Relaxed structures from a DFT study of Hf on In's site in InAl7N8 (Cm)

They can include metastable forms and reference structures, such as a clean host or a free molecule. Learned potentials proposed many of the starting structures, and made any amorphous part.

A periodic cell (Al28HfIn3N32, charge +1), relaxed in r2SCAN:
64
Lattice="-5.0701 6.3149 5.4776 5.0701 6.3149 -5.4776 -5.1002 6.3149 -5.4806" pbc="T T T"
Al -0.025 11.033 -8.186
N -0.732 9.476 -7.445
Al -2.619 9.474 -7.308
Al -2.517 12.63 -7.304
N -0.593 12.63 -7.299
Al -2.619 15.785 -7.309
N -3.088 6.314 -5.472
N 1.947 6.315 -5.451
Hf 5.039 6.316 -5.475
Al -5.109 9.492 -5.454
N -3.165 9.474 -5.454
In -0.004 9.473 -5.487
N 2.113 9.47 -5.468
In -5.087 12.629 -5.486
N -2.976 12.63 -5.475
Al -5.109 15.766 -5.454
N -3.165 15.786 -5.454
Al -0.028 6.315 -5.444
Al -0.029 12.63 -5.44
N -0.679 7.779 -4.474
Al -2.552 7.906 -4.518
Al 2.519 7.905 -4.516
N -5.732 7.962 -4.496
N -5.751 10.936 -4.465
Al -2.546 11.057 -4.526
N -0.667 11.165 -4.464
Al -2.546 14.203 -4.526
N -5.751 14.323 -4.465
N -5.731 17.299 -4.498
N -3.187 4.717 -2.713
Al -0.021 4.758 -2.727
N 1.901 4.754 -2.718
Al -5.095 7.911 -2.708
N -3.186 7.913 -2.713
Al -0.021 7.872 -2.727
N 1.9 7.876 -2.718
Al -5.102 11.033 -2.723
N -3.181 11.037 -2.712
Al -0.008 11.053 -2.735
Al -5.102 14.226 -2.723
N -3.182 14.223 -2.713
N -0.717 6.315 -1.962
N -5.802 9.469 -1.967
N -0.694 12.629 -1.905
Al -2.5 3.156 -1.825
N -0.577 3.157 -1.816
Al -2.604 6.315 -1.823
Al -2.5 9.473 -1.825
N -0.577 9.473 -1.816
Al -7.588 12.63 -1.841
N -5.671 12.629 -1.811
Al -2.62 12.63 -1.839
N -3.149 6.315 0.028
In -5.074 9.471 -0.01
N -2.957 9.475 0.01
Al -2.53 4.737 0.954
N -5.737 7.78 1.015
Al -2.53 7.893 0.954
Al -7.621 11.038 0.961
Al -2.55 11.04 0.962
N -5.747 11.166 1.004
Al -5.079 7.892 2.744
N -3.17 4.754 2.767
N -3.17 7.876 2.766

A periodic cell (Al28HfIn3N32, charge -1), relaxed in r2SCAN:
64
Lattice="-5.0701 6.3149 5.4776 5.0701 6.3149 -5.4776 -5.1002 6.3149 -5.4806" pbc="T T T"
Al -0.045 11.071 -8.221
N -0.713 9.491 -7.479
Al -2.6 9.49 -7.327
Al -2.511 12.65 -7.29
Al -2.612 15.795 -7.289
N -0.59 12.636 -7.235
Al -0.046 6.329 -5.48
N 1.902 6.325 -5.46
N -3.064 9.535 -5.464
In -0.029 9.489 -5.514
N 2.083 9.462 -5.481
In -5.082 12.566 -5.491
N -2.965 12.654 -5.461
Al -5.108 15.801 -5.45
N -3.153 15.792 -5.441
Al -2.555 7.928 -4.559
N -0.671 7.791 -4.482
Al 2.486 7.902 -4.497
N -5.724 10.837 -4.515
Al -2.521 11.08 -4.522
N -0.64 11.167 -4.458
Al -2.516 14.215 -4.493
N -5.721 14.307 -4.512
N -5.729 17.311 -4.506
N -5.842 7.92 -4.351
Al -0.033 4.83 -2.769
Al -5.113 10.997 -2.758
Al -5.107 14.235 -2.76
N -3.219 4.759 -2.732
N 1.905 4.789 -2.73
Al -5.118 7.911 -2.67
N -3.197 7.929 -2.73
Al -0.032 7.897 -2.725
N 1.872 7.893 -2.689
N -3.206 11.034 -2.729
Al -0.01 11.046 -2.729
N -3.198 14.237 -2.707
N -0.727 6.361 -1.964
N -0.672 3.334 -1.92
N -5.796 9.475 -1.908
N -0.784 12.522 -1.933
N -5.664 12.629 -1.858
Al -7.584 12.661 -1.856
Al -2.527 3.204 -1.847
Al -2.609 6.331 -1.837
Al -2.505 9.491 -1.839
N -0.582 9.472 -1.822
Al -2.646 12.622 -1.842
Hf 0.003 0.158 -0.086
Al 0.036 2.962 -0.126
N -3.124 6.314 0.022
N -2.948 9.491 -0.007
N -8.1 12.625 -0.007
Al -5.079 6.336 0.097
In -5.067 9.455 0.063
Al -2.501 4.707 0.935
Al -2.498 7.905 0.926
Al -2.513 11.069 0.942
Al -7.629 11.062 0.951
N -5.751 11.2 0.968
N -5.703 7.78 1.125
N -3.091 7.904 2.71
N -3.157 4.757 2.76
Al -5.036 7.934 2.991

A periodic cell (Al56HfIn7N64, charge +1), relaxed in r2SCAN:
128
Lattice="-10.1702 -6.3149 -0.003 10.1702 -6.3149 0.003 0.0301 -6.3149 10.9582" pbc="T T T"
In -5.08 -9.463 -0.002
N -2.96 -9.472 0.01
N 1.926 -9.471 0.027
Al -0.017 -9.449 0.027
N -8.182 -6.315 0.004
Al -5.104 -6.314 0.035
N -3.158 -6.315 0.027
N 2.126 -6.315 0.008
Al 5.068 -6.314 0.036
N 7.049 -6.315 0.028
Hf 10.123 -6.314 0.008
In -5.08 -3.166 -0.002
N -2.96 -3.158 0.011
Al -0.018 -3.181 0.027
N 1.925 -3.158 0.026
Al -2.56 -11.039 0.964
N -0.641 -10.984 0.988
Al 2.534 -11.039 0.965
N -0.657 -8.009 1.016
Al -7.635 -7.905 0.963
Al -2.536 -7.89 0.959
Al 2.558 -7.887 0.96
Al 7.61 -7.906 0.968
N -5.766 -7.771 1.008
N 4.44 -7.781 1.013
N -5.767 -4.859 1.008
N 4.439 -4.848 1.013
Al -2.536 -4.739 0.959
Al 2.557 -4.742 0.959
N -0.657 -4.622 1.016
N -0.64 -1.645 0.988
N -3.17 -11.068 2.763
Al 5.07 -11.071 2.756
Al -0.006 -11.031 2.779
N 1.901 -11.032 2.766
N -8.27 -7.913 2.763
Al -5.101 -7.873 2.754
N -3.184 -7.875 2.759
Al -0.003 -7.908 2.757
N 1.912 -7.91 2.764
Al 5.079 -7.877 2.76
N 7.001 -7.876 2.767
Al 10.164 -7.913 2.782
N -3.185 -4.755 2.759
Al 5.079 -4.752 2.76
Al -0.003 -4.722 2.757
N 1.912 -4.719 2.764
N -0.71 -9.472 3.515
N -5.8 -6.315 3.521
N 4.384 -6.315 3.524
N -0.71 -3.158 3.515
Al -2.494 -12.629 3.66
N -0.571 -12.629 3.664
Al 2.487 -12.63 3.66
Al -7.573 -9.477 3.655
N -5.654 -9.472 3.662
Al -2.602 -9.466 3.654
Al 2.597 -9.467 3.658
N 4.516 -9.472 3.664
Al 7.569 -9.478 3.657
Al -2.494 -6.315 3.65
N -0.571 -6.315 3.662
Al 2.495 -6.315 3.655
In -5.062 -12.63 5.479
N -2.95 -12.63 5.486
Al -0.006 -12.63 5.524
N 1.944 -12.63 5.507
N -8.038 -9.473 5.482
Al -5.092 -9.471 5.515
N -3.139 -9.472 5.504
In 0.02 -9.473 5.476
N 2.132 -9.472 5.486
Al 5.078 -9.473 5.518
N 7.031 -9.473 5.507
In -5.064 -6.315 5.474
N -2.952 -6.315 5.481
Al -0.006 -6.315 5.511
N 1.944 -6.315 5.506
In 0.02 -3.158 5.476
Al -2.524 -14.207 6.436
Al 2.565 -14.21 6.435
Al -2.524 -11.052 6.436
Al 7.645 -11.053 6.431
Al -7.604 -11.049 6.427
Al 2.566 -11.05 6.435
Al -2.525 -7.892 6.428
Al 2.566 -7.895 6.43
N -0.644 -14.097 6.495
N -0.645 -11.162 6.496
N -5.728 -10.938 6.494
N 4.444 -10.938 6.496
N -5.727 -8.006 6.493
N 4.441 -8.007 6.497
N -0.645 -7.776 6.495
N -0.645 -4.854 6.496
N -3.165 -14.224 8.246
Al 0.013 -14.185 8.234
N 1.927 -14.191 8.245
N -8.251 -11.068 8.242
Al 0.013 -11.075 8.234
N 1.927 -11.069 8.245
Al -5.081 -11.032 8.236
N -3.165 -11.035 8.247
Al 5.095 -11.032 8.235
N 7.017 -11.034 8.246
Al 10.182 -11.049 8.224
Al -5.075 -7.912 8.232
N -3.153 -7.91 8.243
Al 0.012 -7.895 8.22
N 1.92 -7.876 8.245
Al 5.089 -7.912 8.239
N -0.691 -12.63 9.006
N -5.775 -9.471 9.004
N 4.395 -9.474 9.007
Al -2.48 -15.782 9.132
N -0.556 -15.788 9.144
Al 2.509 -15.782 9.129
Al -7.57 -12.629 9.118
Al -2.579 -12.63 9.133
Al 2.616 -12.63 9.133
N 4.542 -12.629 9.147
Al 7.57 -12.63 9.121
Al -2.48 -9.477 9.132
N -0.556 -9.471 9.145
Al 2.509 -9.478 9.129
N -0.671 -6.315 9.056
N -5.659 -12.629 9.152
In 0.045 -12.63 10.956

A periodic cell (Al28HfIn3N32, charge +1), relaxed in HSE06:
64
Lattice="-5.0701 6.3149 5.4776 5.0701 6.3149 -5.4776 -5.1002 6.3149 -5.4806" pbc="T T T"
Al -0.025 11.027 -8.178
N -0.732 9.47 -7.438
Al -2.622 9.474 -7.307
Al -2.519 12.63 -7.305
N -0.594 12.63 -7.302
Al -2.622 15.786 -7.307
N -3.078 6.316 -5.469
Al -5.111 9.5 -5.455
N -3.167 9.473 -5.453
In -0.003 9.473 -5.486
N 2.108 9.472 -5.468
In -5.087 12.63 -5.486
N -2.981 12.629 -5.477
Al -5.11 15.761 -5.455
N -3.167 15.786 -5.453
Al -0.022 6.314 -5.44
N 1.954 6.315 -5.45
Al -0.031 12.629 -5.442
N -0.674 7.782 -4.477
Al -2.548 7.91 -4.514
Al 2.519 7.908 -4.516
N -5.729 7.968 -4.493
N -5.752 10.943 -4.466
Al -2.548 11.057 -4.527
N -0.667 11.161 -4.469
Al -2.548 14.202 -4.527
N -5.752 14.318 -4.466
N -5.731 17.291 -4.491
N -3.186 4.716 -2.712
Al -0.021 4.759 -2.728
N 1.902 4.753 -2.718
Al -5.096 7.917 -2.701
N -3.186 7.914 -2.712
Al -0.02 7.87 -2.728
N 1.902 7.877 -2.718
Al -5.103 11.036 -2.723
N -3.182 11.037 -2.714
Al -0.01 11.049 -2.739
Al -5.102 14.224 -2.723
N -3.181 14.222 -2.714
N -0.715 6.314 -1.957
N -5.802 9.474 -1.961
N -0.693 12.63 -1.915
Al -2.5 3.154 -1.824
N -0.578 3.158 -1.817
Al -2.603 6.315 -1.823
Al -2.5 9.476 -1.824
N -0.578 9.471 -1.817
Al -7.588 12.629 -1.843
N -5.673 12.63 -1.805
Al -2.622 12.629 -1.839
N -3.15 6.315 0.026
In -5.073 9.472 -0.008
N -2.962 9.473 0.01
Hf -0.028 12.627 -0.001
Al -2.532 4.739 0.953
N -5.737 7.783 1.008
Al -2.532 7.891 0.953
Al -7.62 11.035 0.963
Al -2.552 11.037 0.961
N -5.745 11.163 1.001
Al -5.079 7.896 2.737
N -3.171 4.754 2.766
N -3.17 7.876 2.766

A periodic cell (Al28HfIn3N32, net moment 1 μB), relaxed in HSE06:
64
Lattice="-5.0701 6.3149 5.4776 5.0701 6.3149 -5.4776 -5.1002 6.3149 -5.4806" pbc="T T T"
Al -0.033 11.049 -8.206
N -0.722 9.48 -7.457
Al -2.61 9.475 -7.317
Al -2.516 12.633 -7.294
N -0.593 12.629 -7.269
Al -2.619 15.786 -7.295
Al -0.039 6.314 -5.455
N 1.925 6.317 -5.453
N -3.118 9.496 -5.456
In -0.018 9.475 -5.501
N 2.089 9.463 -5.472
In -5.084 12.598 -5.485
N -2.976 12.636 -5.465
Al -5.108 15.785 -5.451
Al -0.022 12.636 -5.411
N -3.158 15.781 -5.444
N -0.67 7.784 -4.478
Al -2.549 7.906 -4.537
Al 2.494 7.902 -4.501
N -5.735 10.887 -4.494
Al -2.536 11.061 -4.524
N -0.655 11.156 -4.466
Al -2.529 14.203 -4.508
N -5.734 14.311 -4.491
N -5.716 17.318 -4.509
N -5.799 7.953 -4.416
N -3.199 4.729 -2.718
Al -0.028 4.779 -2.74
N 1.905 4.763 -2.723
Al -5.112 7.911 -2.684
N -3.193 7.915 -2.721
Al -0.029 7.876 -2.723
N 1.884 7.879 -2.698
Al -5.112 11.01 -2.74
N -3.199 11.027 -2.722
Al -0.015 11.043 -2.735
Al -5.107 14.228 -2.741
N -3.192 14.225 -2.71
N -0.72 6.327 -1.955
N -0.622 3.225 -1.857
N -5.8 9.47 -1.927
N -0.754 12.57 -1.933
Al -2.515 3.171 -1.831
Al -2.608 6.317 -1.829
Al -2.504 9.477 -1.831
N -0.581 9.466 -1.82
Al -7.586 12.641 -1.842
N -5.668 12.625 -1.831
Al -2.644 12.618 -1.842
Hf -0.012 0.101 -0.056
Al 0.017 3.068 -0.03
N -3.138 6.31 0.026
In -5.067 9.459 0.028
N -2.954 9.481 0.003
N -8.118 12.614 0.008
Al -2.516 4.719 0.945
Al -2.513 7.895 0.939
Al -7.622 11.041 0.959
Al -2.524 11.052 0.952
N -5.744 11.169 0.992
N -5.715 7.78 1.068
N -3.128 7.884 2.736
N -3.166 4.752 2.764
Al -5.054 7.892 2.859

A periodic cell (Al28HfIn3N32, charge -1), relaxed in HSE06:
64
Lattice="-5.0701 6.3149 5.4776 5.0701 6.3149 -5.4776 -5.1002 6.3149 -5.4806" pbc="T T T"
Al -0.048 11.069 -8.22
N -0.713 9.49 -7.472
Al -2.603 9.488 -7.326
Al -2.512 12.65 -7.29
Al -2.614 15.797 -7.288
N -0.592 12.634 -7.234
Al -0.041 6.33 -5.478
N 1.909 6.325 -5.459
N -3.066 9.534 -5.463
In -0.026 9.489 -5.513
N 2.08 9.464 -5.481
In -5.082 12.567 -5.491
N -2.972 12.655 -5.461
Al -5.11 15.8 -5.449
N -3.154 15.792 -5.44
Al -2.555 7.928 -4.557
N -0.67 7.795 -4.486
Al 2.486 7.904 -4.494
N -5.724 10.841 -4.516
Al -2.524 11.08 -4.525
N -0.64 11.163 -4.465
Al -2.515 14.214 -4.493
N -5.717 14.303 -4.514
N -5.725 17.316 -4.509
N -5.841 7.918 -4.343
Al -0.031 4.832 -2.77
Al -5.116 10.998 -2.759
Al -5.11 14.235 -2.758
N -3.221 4.759 -2.732
N 1.908 4.788 -2.731
Al -5.119 7.912 -2.661
N -3.196 7.929 -2.728
Al -0.033 7.896 -2.727
N 1.872 7.895 -2.687
N -3.208 11.033 -2.731
Al -0.011 11.041 -2.736
N -3.199 14.236 -2.708
N -0.725 6.361 -1.959
N -0.672 3.337 -1.923
N -5.796 9.478 -1.9
N -0.783 12.515 -1.936
N -5.666 12.63 -1.854
Al -7.586 12.663 -1.858
Al -2.527 3.202 -1.847
Al -2.61 6.331 -1.838
Al -2.507 9.491 -1.84
N -0.584 9.47 -1.822
Al -2.648 12.62 -1.844
Hf 0.008 0.167 -0.092
Al 0.033 2.96 -0.126
N -3.125 6.314 0.02
N -2.953 9.491 -0.008
N -8.098 12.622 -0.004
Al -5.08 6.338 0.097
In -5.066 9.457 0.064
Al -2.5 4.709 0.934
Al -2.497 7.905 0.922
Al -2.51 11.067 0.942
Al -7.623 11.059 0.954
N -5.746 11.198 0.965
N -5.702 7.784 1.121
N -3.09 7.904 2.705
N -3.156 4.757 2.759
Al -5.037 7.934 2.993

A periodic cell (Al28HfIn3N32, charge +1), relaxed in DD-RSH-CAM:
64
Lattice="-5.0701 6.3149 5.4776 5.0701 6.3149 -5.4776 -5.1002 6.3149 -5.4806" pbc="T T T"
Al -0.026 11.029 -8.183
N -0.73 9.474 -7.441
Al -2.619 9.474 -7.309
Al -2.518 12.63 -7.304
N -0.594 12.63 -7.3
Al -2.619 15.786 -7.309
N -3.085 6.315 -5.471
N 1.951 6.315 -5.45
Hf 5.039 6.315 -5.475
Al -5.11 9.496 -5.452
N -3.164 9.474 -5.453
In -0.006 9.473 -5.486
N 2.108 9.47 -5.467
In -5.089 12.63 -5.486
N -2.981 12.63 -5.476
Al -5.11 15.763 -5.452
N -3.164 15.785 -5.453
Al -0.03 6.315 -5.441
Al -0.031 12.63 -5.438
N -0.675 7.781 -4.475
Al -2.548 7.907 -4.515
Al 2.52 7.908 -4.516
N -5.73 7.964 -4.495
N -5.75 10.939 -4.467
Al -2.545 11.059 -4.527
N -0.666 11.162 -4.466
Al -2.545 14.2 -4.527
N -5.75 14.32 -4.467
N -5.73 17.296 -4.495
N -3.186 4.716 -2.713
Al -0.022 4.76 -2.728
N 1.901 4.753 -2.718
Al -5.096 7.915 -2.706
N -3.186 7.914 -2.713
Al -0.022 7.87 -2.728
N 1.901 7.877 -2.718
Al -5.104 11.032 -2.725
N -3.182 11.037 -2.714
Al -0.01 11.052 -2.739
Al -5.104 14.228 -2.725
N -3.182 14.222 -2.714
N -0.715 6.315 -1.958
N -5.8 9.471 -1.963
N -0.692 12.63 -1.908
Al -2.5 3.154 -1.822
N -0.578 3.157 -1.817
Al -2.603 6.315 -1.824
Al -2.5 9.475 -1.822
N -0.578 9.473 -1.817
Al -7.587 12.63 -1.842
N -5.673 12.63 -1.81
Al -2.622 12.63 -1.84
N -3.148 6.315 0.028
In -5.076 9.471 -0.009
N -2.963 9.475 0.01
Al -2.529 4.735 0.952
N -5.736 7.782 1.012
Al -2.529 7.895 0.952
Al -7.618 11.038 0.962
Al -2.55 11.037 0.962
N -5.745 11.163 1.003
Al -5.08 7.892 2.739
N -3.17 4.753 2.765
N -3.17 7.877 2.765

A periodic cell (Al28HfIn3N32, charge -1), relaxed in DD-RSH-CAM:
64
Lattice="-5.0701 6.3149 5.4776 5.0701 6.3149 -5.4776 -5.1002 6.3149 -5.4806" pbc="T T T"
Al -0.048 11.066 -8.22
N -0.712 9.489 -7.472
Al -2.6 9.487 -7.326
Al -2.512 12.648 -7.29
Al -2.614 15.797 -7.289
N -0.593 12.633 -7.236
Al -0.04 6.33 -5.475
N 1.912 6.325 -5.459
N -3.063 9.533 -5.462
In -0.028 9.489 -5.511
N 2.081 9.464 -5.48
In -5.085 12.571 -5.492
N -2.972 12.653 -5.462
Al -5.111 15.799 -5.448
N -3.153 15.793 -5.44
Al -2.55 7.928 -4.555
N -0.669 7.793 -4.484
Al 2.489 7.905 -4.494
N -5.726 10.846 -4.513
Al -2.522 11.08 -4.526
N -0.641 11.165 -4.463
Al -2.516 14.211 -4.494
N -5.719 14.307 -4.51
N -5.727 17.314 -4.507
N -5.839 7.919 -4.344
Al -0.035 4.831 -2.77
Al -5.115 10.998 -2.759
Al -5.109 14.236 -2.757
N -3.22 4.758 -2.732
N 1.906 4.786 -2.73
Al -5.121 7.913 -2.663
N -3.197 7.928 -2.728
Al -0.033 7.894 -2.726
N 1.872 7.895 -2.688
N -3.208 11.034 -2.732
Al -0.014 11.041 -2.737
N -3.198 14.234 -2.709
N -0.725 6.36 -1.962
N -0.672 3.335 -1.923
N -5.797 9.478 -1.905
N -0.78 12.515 -1.936
N -5.666 12.63 -1.852
Al -7.584 12.663 -1.858
Al -2.526 3.202 -1.846
Al -2.609 6.331 -1.838
Al -2.507 9.491 -1.838
N -0.585 9.469 -1.823
Al -2.645 12.619 -1.844
Hf 0.009 0.166 -0.091
Al 0.031 2.968 -0.123
N -3.124 6.315 0.02
N -2.953 9.491 -0.007
N -8.096 12.623 -0.004
Al -5.081 6.337 0.097
In -5.069 9.459 0.061
Al -2.5 4.708 0.935
Al -2.497 7.907 0.924
Al -2.511 11.064 0.943
Al -7.621 11.06 0.954
N -5.746 11.2 0.967
N -5.705 7.783 1.115
N -3.09 7.904 2.706
N -3.158 4.757 2.759
Al -5.038 7.935 2.984

A periodic cell (Al28HfIn3N32, net moment 1 μB), relaxed in DD-RSH-CAM:
64
Lattice="-5.0701 6.3149 5.4776 5.0701 6.3149 -5.4776 -5.1002 6.3149 -5.4806" pbc="T T T"
Al -0.034 11.046 -8.206
N -0.721 9.48 -7.458
Al -2.609 9.475 -7.317
Al -2.516 12.632 -7.294
N -0.594 12.628 -7.269
Al -2.618 15.786 -7.296
Al -0.04 6.314 -5.453
N 1.926 6.316 -5.452
N -3.116 9.497 -5.456
In -0.02 9.475 -5.499
N 2.089 9.463 -5.471
In -5.087 12.599 -5.485
N -2.976 12.635 -5.466
Al -0.022 12.636 -5.409
Al -5.109 15.785 -5.449
N -3.157 15.781 -5.445
N -0.67 7.783 -4.477
Al -2.547 7.906 -4.536
Al 2.496 7.904 -4.5
N -5.736 10.887 -4.492
Al -2.535 11.063 -4.525
N -0.655 11.158 -4.465
Al -2.528 14.2 -4.509
N -5.734 14.314 -4.489
N -5.717 17.317 -4.508
N -5.798 7.954 -4.416
N -3.199 4.729 -2.718
Al -0.03 4.779 -2.74
N 1.904 4.762 -2.723
Al -5.113 7.911 -2.685
N -3.194 7.914 -2.721
Al -0.029 7.874 -2.723
N 1.884 7.879 -2.698
Al -5.112 11.009 -2.742
N -3.199 11.027 -2.722
Al -0.017 11.044 -2.736
Al -5.107 14.229 -2.741
N -3.192 14.224 -2.711
N -0.72 6.327 -1.958
N -0.623 3.225 -1.857
N -5.8 9.47 -1.931
N -0.753 12.57 -1.934
Al -2.515 3.17 -1.83
Al -2.607 6.317 -1.829
Al -2.504 9.477 -1.83
N -0.582 9.466 -1.82
Al -7.586 12.641 -1.843
N -5.669 12.625 -1.831
Al -2.643 12.618 -1.843
Hf -0.011 0.101 -0.056
Al 0.015 3.07 -0.028
N -3.136 6.311 0.025
In -5.07 9.46 0.027
N -2.954 9.481 0.003
N -8.116 12.614 0.008
Al -2.515 4.717 0.945
Al -2.512 7.897 0.939
Al -7.62 11.043 0.96
Al -2.524 11.05 0.952
N -5.744 11.171 0.994
N -5.716 7.779 1.067
N -3.128 7.884 2.735
N -3.167 4.751 2.764
Al -5.055 7.892 2.855
